Relaxed crystal structures

LuTh2Al6 (P6/mmm), relaxed in PBE:
{"group": "P6/mmm", "cell": {"a": 7.645, "c": 4.032}, "sites": [["Lu", "1a", 0, 0, 0], ["Th", "2c", "1/3", "2/3", 0], ["Al", "6k", 0.3314, 0, 0.5]]}

LuAu4Al4 (P4/mmm), relaxed in PBE:
{"group": "P4/mmm", "cell": {"a": 4.149, "c": 9.592}, "sites": [["Lu", "1a", 0, 0, 0], ["Au", "2h", 0.5, 0.5, 0.1409], ["Au", "1b", 0, 0, 0.5], ["Au", "1d", 0.5, 0.5, 0.5], ["Al", "4i", 0, 0.5, 0.3028]]}

LuPd4Al4 (P4/mmm), relaxed in PBE:
{"group": "P4/mmm", "cell": {"a": 4.166, "c": 8.729}, "sites": [["Lu", "1a", 0, 0, 0], ["Pd", "2h", 0.5, 0.5, 0.151], ["Pd", "1b", 0, 0, 0.5], ["Pd", "1d", 0.5, 0.5, 0.5], ["Al", "4i", 0, 0.5, 0.3102]]}
